Relaxed crystal structures

Bi4SnTe7 (P-3m1), relaxed in r2SCAN+rVV10:
{"group": "P-3m1", "cell": {"a": 4.407, "c": 24.574}, "sites": [["Bi", "2d", "1/3", "2/3", 0.159], ["Bi", "2d", "1/3", "2/3", 0.4172], ["Sn", "1a", 0, 0, 0], ["Te", "1b", 0, 0, 0.5], ["Te", "2c", 0, 0, 0.2281], ["Te", "2d", "1/3", "2/3", 0.6523], ["Te", "2d", "1/3", "2/3", 0.9246]]}
